Relaxed surfaces of Lu2NiSn6 (Cmmm)

Miller indices refer to the conventional cell with roughly a = 4.3 Å, b = 22.1 Å, c = 4.3 Å. A slab's termination, or an adsorbate's site, needn't be the most stable one. Unless it was free, the lattice is the bulk crystal's, which may come from another functional.

A (010) slab (2 Lu, 1 Ni and 6 Sn atoms), relaxed in r2SCAN with the first 4 atoms held:
9
Lattice="4.3542 0 0 0 4.3 0 0 0 24.0679" pbc="T T F"
Sn 0 0 10.767
Sn 2.177 2.15 10.785
Lu 0 2.15 13.178
Sn 2.177 0 13.808
Sn 2.177 2.15 7.585
Sn 0 0 7.663
Ni 2.177 0 9.275
Sn 2.177 2.15 16.048
Lu 0 0 16.089

A (130) slab (6 Lu, 3 Ni and 18 Sn atoms), relaxed in r2SCAN:
27
Lattice="4.3542 0 0 0 12.9423 0 0 0 25.5614" pbc="T T F"
Sn 2.177 7.631 7.671
Sn 2.177 3.508 7.993
Sn 0 12.849 8.184
Lu 0 9.49 8.956
Ni 2.177 1.126 9.109
Lu 0 5.747 9.163
Sn 0 2.522 9.784
Sn 2.177 11.601 10.034
Sn 2.177 7.847 10.534
Sn 2.177 5.032 11.3
Sn 2.177 1.361 11.705
Sn 0 10.552 11.981
Lu 0 7.359 12.66
Ni 2.177 11.871 12.781
Lu 0 3.44 12.902
Sn 0 0.248 13.581
Sn 2.177 9.438 13.856
Sn 2.177 5.767 14.261
Sn 2.177 2.952 15.028
Sn 2.177 12.14 15.528
Sn 0 8.278 15.778
Lu 0 5.052 16.399
Ni 2.177 9.673 16.453
Lu 0 1.309 16.606
Sn 0 10.892 17.377
Sn 2.177 7.291 17.568
Sn 2.177 3.168 17.89

A (110) slab (6 Lu, 3 Ni and 18 Sn atoms), relaxed in r2SCAN with the first 9 atoms held:
27
Lattice="4.3542 0 0 0 11.4246 0 0 0 27.3373" pbc="T T F"
Sn 0 9.483 11.843
Ni 2.177 11.02 12.138
Sn 0 1.132 12.432
Sn 2.177 4.119 13.004
Lu 0 6.711 13.501
Sn 2.177 9.061 13.951
Sn 2.177 0.745 14.547
Lu 0 3.095 14.997
Sn 2.177 5.688 15.494
Sn 0 10.265 7.611
Sn 0 1.749 8.075
Ni 2.177 0.31 8.154
Sn 2.177 5.262 8.682
Lu 0 7.443 9.269
Sn 2.177 9.769 9.736
Sn 2.177 1.637 10.307
Lu 0 3.972 10.677
Sn 2.177 6.461 11.302
Sn 0 8.609 16.171
Ni 2.177 10.195 16.326
Sn 0 0.259 16.739
Sn 2.177 3.316 17.162
Lu 0 5.833 17.795
Sn 2.177 8.341 18.301
Sn 2.177 11.243 18.85
Lu 0 2.3 19.109
Sn 2.177 4.439 19.794

A (151) slab (10 Lu, 5 Ni and 30 Sn atoms), relaxed in r2SCAN:
45
Lattice="6.1196 0 0 1.4342 13.5796 0 0 0 26.1176" pbc="T T F"
Sn 1.294 10.696 7.611
Sn 4.381 10.656 7.554
Sn 2.996 2.992 7.775
Lu 4.336 0.032 7.93
Sn 1.302 0.637 7.934
Ni 5.914 8.59 8.192
Sn 1.402 6.545 8.296
Sn 4.372 6.507 8.257
Lu 5.991 3.571 8.363
Sn 1.358 9.044 10.174
Sn 4.375 9.08 10.17
Lu 2.865 11.955 10.258
Sn 5.989 1.328 10.473
Ni 2.896 6.901 10.585
Sn 5.92 12.35 10.627
Lu 2.905 1.868 10.798
Sn 1.383 4.763 10.833
Sn 4.426 4.778 10.849
Sn 1.386 7.326 12.742
Sn 4.447 7.297 12.699
Lu 5.967 10.168 12.799
Sn 4.41 13.233 13.022
Ni 6.005 5.17 13.059
Sn 2.914 10.686 13.095
Lu 6.042 0.172 13.318
Sn 1.442 3.043 13.418
Sn 4.504 3.013 13.376
Sn 1.464 5.562 15.268
Sn 4.507 5.577 15.285
Lu 2.985 8.472 15.319
Ni 2.994 3.439 15.533
Sn 1.404 11.569 15.49
Sn 6.02 9.012 15.645
Sn 1.515 1.26 15.948
Sn 4.531 1.296 15.944
Lu 4.459 11.964 15.859
Sn 4.487 3.795 17.822
Lu 6.018 6.769 17.754
Ni 6.095 1.75 17.926
Sn 1.518 3.833 17.861
Sn 4.588 9.703 18.184
Lu 1.554 10.308 18.188
Sn 2.894 7.348 18.342
Sn 6.03 13.224 18.507
Sn 2.943 13.264 18.564

A (131) slab (16 Lu, 8 Ni and 48 Sn atoms), relaxed in r2SCAN:
72
Lattice="6.1196 0 0 -3.1746 24.2455 0 0 0 26.5673" pbc="T T F"
Ni -0.024 0.845 8.003
Sn 1.331 23.238 8.439
Sn -1.556 23.263 8.382
Sn 0.011 11.246 8.499
Sn 2.96 11.286 8.532
Sn -0.037 19.878 8.545
Sn 1.555 7.857 8.616
Lu 4.547 8.474 9.114
Sn -1.738 17.614 9.149
Lu 2.946 20.482 9.062
Sn -0.138 5.589 9.209
Lu 2.906 4.988 9.34
Lu 1.309 17.006 9.324
Sn 1.579 2.04 9.492
Sn 4.508 2.087 9.487
Sn -0.085 14.075 9.518
Sn 2.941 14.132 9.585
Ni -0.131 24.223 10.504
Ni 1.451 12.109 10.628
Sn -1.634 22.184 11.21
Sn -0.041 10.082 11.324
Sn 2.978 10.11 11.342
Sn 1.386 22.205 11.266
Sn 4.562 6.699 11.638
Sn 2.978 18.756 11.594
Lu -0.115 19.364 11.716
Lu 1.472 7.277 11.811
Lu 0.005 3.731 11.851
Lu -1.587 15.843 11.885
Sn 3.062 4.225 12.222
Sn 1.465 16.306 12.232
Sn 1.511 0.933 12.388
Sn 4.616 0.903 12.366
Sn 3.01 13.039 12.489
Sn -0.084 13.083 12.476
Ni 2.987 23.077 13.236
Ni 4.566 10.975 13.331
Sn -1.576 21.013 14.078
Sn 1.518 20.969 14.092
Sn -0.007 8.904 14.202
Sn 3.098 8.873 14.179
Sn 1.546 5.582 14.346
Sn -0.031 17.746 14.335
Lu 4.604 6.075 14.716
Lu 3.021 18.209 14.683
Lu 3.137 2.53 14.756
Sn 0.047 3.108 14.93
Lu 1.549 14.688 14.852
Sn -1.544 15.296 14.974
Sn -1.543 23.942 15.225
Sn 1.475 23.97 15.243
Sn 0.048 11.847 15.302
Sn 3.069 11.868 15.358
Ni -0.017 21.943 15.939
Ni 1.565 9.829 16.063
Sn -1.507 19.92 16.982
Sn 1.519 19.976 17.05
Sn 0.101 7.719 17.08
Sn 3.03 7.767 17.075
Lu 1.703 4.819 17.228
Lu 0.125 17.045 17.244
Sn 4.747 4.217 17.358
Sn 3.172 16.438 17.418
Lu 0.062 1.332 17.453
Lu -1.512 13.57 17.505
Sn 3.054 1.95 17.951
Sn 1.471 14.173 18.023
Sn -1.525 22.766 18.035
Sn 0.103 10.813 18.128
Sn 1.423 22.806 18.069
Sn 2.99 10.788 18.186
Ni 4.633 8.961 18.564
